Relaxed structures from a DFT study of these cases:
- pseudomorphic Ag on Pd(110)
- Ag (Fm-3m)

They can include metastable forms and reference structures, such as a clean host or a free molecule. Learned potentials proposed many of the starting structures, and made any amorphous part.

A clean slab (Pd11, net moment 4.8 μB), relaxed in r2SCAN+rVV10 with the first 3 atoms held:
11
Lattice="2.7509 0 0 0 3.8904 0 0 0 35.8" pbc="T T F"
Pd 0 0 2
Pd 1.375 1.945 3.376
Pd 0 0 4.751
Pd 1.375 1.945 6.142
Pd 0 0 7.506
Pd 1.375 1.945 8.887
Pd 0 0 10.269
Pd 1.375 1.945 11.635
Pd 0 0 13.013
Pd 1.375 1.945 14.428
Pd 0 0 15.692

Whole layers (AgPd11, net moment 4.4 μB), relaxed in r2SCAN+rVV10 with the first 3 atoms held:
12
Lattice="2.7509 0 0 0 3.8904 0 0 0 35.8" pbc="T T F"
Pd 0 0 2
Pd 1.375 1.945 3.376
Pd 0 0 4.751
Pd 1.375 1.945 6.139
Pd 0 0 7.506
Pd 1.375 1.945 8.889
Pd 0 0 10.262
Pd 1.375 1.945 11.643
Pd 0 0 13.02
Pd 1.375 1.945 14.409
Pd 0 0 15.804
Ag 1.375 1.945 17.228

A clean slab (Pd11), relaxed in PBEsol with the first 3 atoms held:
11
Lattice="2.7403 0 0 0 3.8754 0 0 0 35.6618" pbc="T T F"
Pd 0 0 1.992
Pd 1.37 1.938 3.362
Pd 0 0 4.733
Pd 1.37 1.938 6.112
Pd 0 0 7.473
Pd 1.37 1.938 8.845
Pd 0 0 10.215
Pd 1.37 1.938 11.58
Pd 0 0 12.943
Pd 1.37 1.938 14.363
Pd 0 0 15.606

Whole layers (AgPd11), relaxed in PBEsol with the first 3 atoms held:
12
Lattice="2.7403 0 0 0 3.8754 0 0 0 35.6618" pbc="T T F"
Pd 0 0 1.992
Pd 1.37 1.938 3.362
Pd 0 0 4.733
Pd 1.37 1.938 6.11
Pd 0 0 7.474
Pd 1.37 1.938 8.848
Pd 0 0 10.213
Pd 1.37 1.938 11.587
Pd 0 0 12.957
Pd 1.37 1.938 14.341
Pd 0 0 15.722
Ag 1.37 1.938 17.136

A clean slab (Pd11), relaxed in rev-vdW-DF2 with the first 3 atoms held:
11
Lattice="2.769 0 0 0 3.916 0 0 0 36.0356" pbc="T T F"
Pd 0 0 2.013
Pd 1.385 1.958 3.398
Pd 0 0 4.782
Pd 1.385 1.958 6.177
Pd 0 0 7.552
Pd 1.385 1.958 8.938
Pd 0 0 10.322
Pd 1.385 1.958 11.701
Pd 0 0 13.079
Pd 1.385 1.958 14.511
Pd 0 0 15.778

Whole layers (AgPd11), relaxed in rev-vdW-DF2 with the first 3 atoms held:
12
Lattice="2.769 0 0 0 3.916 0 0 0 36.0356" pbc="T T F"
Pd 0 0 2.013
Pd 1.385 1.958 3.398
Pd 0 0 4.782
Pd 1.385 1.958 6.175
Pd 0 0 7.553
Pd 1.385 1.958 8.941
Pd 0 0 10.321
Pd 1.385 1.958 11.709
Pd 0 0 13.093
Pd 1.385 1.958 14.493
Pd 0 0 15.887
Ag 1.385 1.958 17.332

A clean slab (Pd11, net moment 3.5 μB), relaxed in RPBE with the first 3 atoms held:
11
Lattice="2.8144 0 0 0 3.9801 0 0 0 36.6255" pbc="T T F"
Pd 0 0 2.046
Pd 1.407 1.99 3.453
Pd 0 0 4.86
Pd 1.407 1.99 6.281
Pd 0 0 7.676
Pd 1.407 1.99 9.087
Pd 0 0 10.497
Pd 1.407 1.99 11.894
Pd 0 0 13.301
Pd 1.407 1.99 14.751
Pd 0 0 16.039

Whole layers (AgPd11, net moment 3.1 μB), relaxed in RPBE with the first 3 atoms held:
12
Lattice="2.8144 0 0 0 3.9801 0 0 0 36.6255" pbc="T T F"
Pd 0 0 2.046
Pd 1.407 1.99 3.453
Pd 0 0 4.86
Pd 1.407 1.99 6.278
Pd 0 0 7.677
Pd 1.407 1.99 9.089
Pd 0 0 10.492
Pd 1.407 1.99 11.904
Pd 0 0 13.31
Pd 1.407 1.99 14.736
Pd 0 0 16.151
Ag 1.407 1.99 17.633

Whole layers (Ag2Pd11), relaxed in PBEsol with the first 3 atoms held:
13
Lattice="2.7403 0 0 0 3.8754 0 0 0 35.6618" pbc="T T F"
Pd 0 0 1.992
Pd 1.37 1.938 3.362
Pd 0 0 4.733
Pd 1.37 1.938 6.112
Pd 0 0 7.474
Pd 1.371 1.938 8.846
Pd 0.001 0 10.219
Pd 1.371 1.938 11.584
Pd 0.001 0 12.963
Pd 1.371 1.938 14.338
Pd 0 0 15.711
Ag 1.37 1.938 17.162
Ag 0 0 18.588

Whole layers (Ag2Pd11), relaxed in rev-vdW-DF2 with the first 3 atoms held:
13
Lattice="2.769 0 0 0 3.916 0 0 0 36.0356" pbc="T T F"
Pd 0 0 2.013
Pd 1.385 1.958 3.398
Pd 0 0 4.782
Pd 1.385 1.958 6.177
Pd 0 0 7.553
Pd 1.385 1.958 8.939
Pd 0.001 0 10.326
Pd 1.385 1.958 11.706
Pd 0.001 0 13.099
Pd 1.385 1.958 14.489
Pd 0.001 0 15.88
Ag 1.385 1.958 17.344
Ag 0.001 0 18.81

Whole layers (Ag2Pd11, net moment 2.9 μB), relaxed in RPBE with the first 3 atoms held:
13
Lattice="2.8144 0 0 0 3.9801 0 0 0 36.6255" pbc="T T F"
Pd 0 0 2.046
Pd 1.407 1.99 3.453
Pd 0 0 4.86
Pd 1.407 1.99 6.281
Pd 2.814 0 7.677
Pd 1.407 1.99 9.087
Pd 2.814 0 10.498
Pd 1.406 1.99 11.9
Pd 2.813 0 13.318
Pd 1.406 1.99 14.729
Pd 2.813 0 16.146
Ag 1.406 1.99 17.637
Ag 2.813 0 19.152

Whole layers (Ag2Pd11, net moment 4.3 μB), relaxed in r2SCAN+rVV10 with the first 3 atoms held:
13
Lattice="2.7509 0 0 0 3.8904 0 0 0 35.8" pbc="T T F"
Pd 0 0 2
Pd 1.375 1.945 3.376
Pd 0 0 4.751
Pd 1.375 1.945 6.142
Pd 0 0 7.507
Pd 1.375 1.945 8.888
Pd 2.751 0 10.268
Pd 1.375 1.945 11.639
Pd 2.751 0 13.026
Pd 1.375 1.945 14.406
Pd 0 0 15.795
Ag 1.375 1.945 17.25
Ag 0 0 18.699

Whole layers (Ag2Pd11, net moment 4.3 μB), relaxed in r2SCAN+rVV10 with the first 3 atoms held:
13
Lattice="2.7509 0 0 0 3.8904 0 0 0 35.8" pbc="T T F"
Pd 0 0 2
Pd 1.375 1.945 3.376
Pd 0 0 4.751
Pd 1.375 1.945 6.142
Pd 0 0 7.508
Pd 1.375 1.945 8.888
Pd 0 0 10.268
Pd 1.375 1.945 11.64
Pd 0 0 13.027
Pd 1.375 1.945 14.404
Pd 0 0 15.807
Ag 1.375 1.945 17.207
Ag 1.375 0 19.024

Whole layers (Ag2Pd11, net moment 4.4 μB), relaxed in r2SCAN+rVV10 with the first 3 atoms held:
13
Lattice="2.7509 0 0 0 3.8904 0 0 0 35.8" pbc="T T F"
Pd 0 0 2
Pd 1.375 1.945 3.376
Pd 0 0 4.751
Pd 1.375 1.945 6.142
Pd 0 0 7.508
Pd 1.375 1.945 8.89
Pd 0 0 10.268
Pd 1.375 1.945 11.646
Pd 0 0 13.017
Pd 1.375 1.945 14.432
Pd 0 0 15.727
Ag 0 1.945 17.491
Ag 1.375 0 18.859

Whole layers (Ag2Pd11, net moment 4.5 μB), relaxed in r2SCAN+rVV10 with the first 3 atoms held:
13
Lattice="2.7509 0 0 0 3.8904 0 0 0 35.8" pbc="T T F"
Pd 0 0 2
Pd 1.375 1.945 3.376
Pd 0 0 4.751
Pd 1.375 1.945 6.142
Pd 0 0 7.508
Pd 1.375 1.945 8.89
Pd 0 0 10.266
Pd 1.375 1.945 11.648
Pd 0 0 13.012
Pd 1.375 1.945 14.44
Pd 0 0 15.721
Ag 0 1.945 17.493
Ag 0 0 19.326

Whole layers (Ag3Pd11), relaxed in PBEsol with the first 3 atoms held:
14
Lattice="2.7403 0 0 0 3.8754 0 0 0 35.6618" pbc="T T F"
Pd 0 0 1.992
Pd 1.37 1.938 3.362
Pd 0 0 4.733
Pd 1.37 1.938 6.111
Pd 0 0 7.473
Pd 1.371 1.938 8.848
Pd 0.001 0 10.213
Pd 1.371 1.938 11.587
Pd 0.001 0 12.962
Pd 1.37 1.938 14.338
Pd 0 0 15.715
Ag 1.37 1.938 17.151
Ag 2.739 0 18.661
Ag 1.369 1.938 20.117

Whole layers (Ag3Pd11), relaxed in rev-vdW-DF2 with the first 3 atoms held:
14
Lattice="2.769 0 0 0 3.916 0 0 0 36.0356" pbc="T T F"
Pd 0 0 2.013
Pd 1.385 1.958 3.398
Pd 0 0 4.782
Pd 1.385 1.958 6.176
Pd 0.001 0 7.552
Pd 1.385 1.958 8.941
Pd 0.001 0 10.321
Pd 1.386 1.958 11.709
Pd 0.001 0 13.099
Pd 1.386 1.958 14.49
Pd 0.001 0 15.883
Ag 1.386 1.958 17.333
Ag 0.001 0 18.868
Ag 1.386 1.958 20.369

Whole layers (Ag3Pd11, net moment 2.9 μB), relaxed in RPBE with the first 3 atoms held:
14
Lattice="2.8144 0 0 0 3.9801 0 0 0 36.6255" pbc="T T F"
Pd 0 0 2.046
Pd 1.407 1.99 3.453
Pd 0 0 4.86
Pd 1.407 1.99 6.279
Pd 2.813 0 7.675
Pd 1.405 1.99 9.089
Pd 2.812 0 10.492
Pd 1.405 1.99 11.902
Pd 2.812 0 13.316
Pd 1.405 1.99 14.73
Pd 2.812 0 16.148
Ag 1.405 1.99 17.628
Ag 2.813 0 19.216
Ag 1.406 1.99 20.774

Whole layers (Ag3Pd11, net moment 4.2 μB), relaxed in r2SCAN+rVV10 with the first 3 atoms held:
14
Lattice="2.7509 0 0 0 3.8904 0 0 0 35.8" pbc="T T F"
Pd 0 0 2
Pd 1.375 1.945 3.376
Pd 0 0 4.751
Pd 1.375 1.945 6.14
Pd 0 0 7.503
Pd 1.375 1.945 8.888
Pd 0 0 10.263
Pd 1.375 1.945 11.636
Pd 0 0 13.026
Pd 1.375 1.945 14.396
Pd 0 0 15.805
Ag 1.375 1.945 17.196
Ag 1.375 0 19.027
Ag 1.375 1.945 20.868

Whole layers (Ag3Pd11, net moment 4.3 μB), relaxed in r2SCAN+rVV10 with the first 3 atoms held:
14
Lattice="2.7509 0 0 0 3.8904 0 0 0 35.8" pbc="T T F"
Pd 0 0 2
Pd 1.375 1.945 3.376
Pd 0 0 4.751
Pd 1.375 1.945 6.139
Pd 2.75 0 7.504
Pd 1.374 1.945 8.889
Pd 2.749 0 10.262
Pd 1.373 1.945 11.641
Pd 2.747 0 13.024
Pd 1.371 1.945 14.406
Pd 2.746 0 15.798
Ag 1.37 1.945 17.234
Ag 2.746 0 18.758
Ag 1.37 1.945 20.237

Whole layers (Ag3Pd11, net moment 4.3 μB), relaxed in r2SCAN+rVV10 with the first 3 atoms held:
14
Lattice="2.7509 0 0 0 3.8904 0 0 0 35.8" pbc="T T F"
Pd 0 0 2
Pd 1.375 1.945 3.376
Pd 0 0 4.751
Pd 1.375 1.945 6.14
Pd 0 0 7.503
Pd 1.375 1.945 8.889
Pd 0 0 10.26
Pd 1.375 1.945 11.643
Pd 0 0 13.014
Pd 1.375 1.945 14.432
Pd 0 0 15.724
Ag 0 1.945 17.471
Ag 1.375 0 18.864
Ag 1.375 1.945 20.719

Whole layers (Ag3Pd11, net moment 4.3 μB), relaxed in r2SCAN+rVV10 with the first 3 atoms held:
14
Lattice="2.7509 0 0 0 3.8904 0 0 0 35.8" pbc="T T F"
Pd 0 0 2
Pd 1.375 1.945 3.376
Pd 0 0 4.751
Pd 1.375 1.945 6.139
Pd 0 0 7.503
Pd 1.375 1.945 8.889
Pd 0 0 10.26
Pd 1.375 1.945 11.643
Pd 0 0 13.011
Pd 1.375 1.945 14.441
Pd 0 0 15.712
Ag 0 1.945 17.473
Ag 0 0 19.331
Ag 1.375 1.945 20.735

Whole layers (Ag3Pd11, net moment 4.3 μB), relaxed in r2SCAN+rVV10 with the first 3 atoms held:
14
Lattice="2.7509 0 0 0 3.8904 0 0 0 35.8" pbc="T T F"
Pd 0 0 2
Pd 1.375 1.945 3.376
Pd 0 0 4.751
Pd 1.375 1.945 6.14
Pd 0 0 7.503
Pd 1.375 1.945 8.89
Pd 0 0 10.262
Pd 1.375 1.945 11.643
Pd 0 0 13.013
Pd 1.375 1.945 14.439
Pd 0 0 15.713
Ag 0 1.945 17.469
Ag 0 0 19.311
Ag 0 1.945 21.15

Whole layers (AgPd11, net moment 4.2 μB), relaxed in r2SCAN+rVV10 with the first 3 atoms held:
12
Lattice="2.7509 0 0 0 3.8904 0 0 0 35.8" pbc="T T F"
Pd 0 0 2
Pd 1.375 1.945 3.376
Pd 0 0 4.751
Pd 1.375 1.945 6.14
Pd 0 0 7.508
Pd 1.375 1.945 8.889
Pd 0 0 10.264
Pd 1.375 1.945 11.651
Pd 0 0 13.019
Pd 1.375 1.945 14.402
Ag 0 0 15.869
Pd 1.375 1.945 17.182

Whole layers (AgPd11), relaxed in PBEsol with the first 3 atoms held:
12
Lattice="2.7403 0 0 0 3.8754 0 0 0 35.6618" pbc="T T F"
Pd 0 0 1.992
Pd 1.37 1.938 3.362
Pd 0 0 4.733
Pd 1.37 1.938 6.111
Pd 0 0 7.476
Pd 1.37 1.938 8.85
Pd 0 0 10.217
Pd 1.37 1.938 11.597
Pd 0 0 12.96
Pd 1.37 1.938 14.33
Ag 0 0 15.788
Pd 1.37 1.938 17.084

Whole layers (AgPd11), relaxed in rev-vdW-DF2 with the first 3 atoms held:
12
Lattice="2.769 0 0 0 3.916 0 0 0 36.0356" pbc="T T F"
Pd 0 0 2.013
Pd 1.385 1.958 3.398
Pd 0 0 4.782
Pd 1.385 1.958 6.176
Pd 0 0 7.554
Pd 1.385 1.958 8.942
Pd 0 0 10.323
Pd 1.385 1.958 11.718
Pd 0 0 13.095
Pd 1.385 1.958 14.482
Ag 0.001 0 15.956
Pd 1.385 1.958 17.277

Whole layers (AgPd11, net moment 2.9 μB), relaxed in RPBE with the first 3 atoms held:
12
Lattice="2.8144 0 0 0 3.9801 0 0 0 36.6255" pbc="T T F"
Pd 0 0 2.046
Pd 1.407 1.99 3.453
Pd 0 0 4.86
Pd 1.407 1.99 6.28
Pd 0 0 7.679
Pd 1.407 1.99 9.09
Pd 0 0 10.497
Pd 1.407 1.99 11.916
Pd 0 0 13.313
Pd 1.407 1.99 14.727
Ag 0 0 16.232
Pd 1.407 1.99 17.578
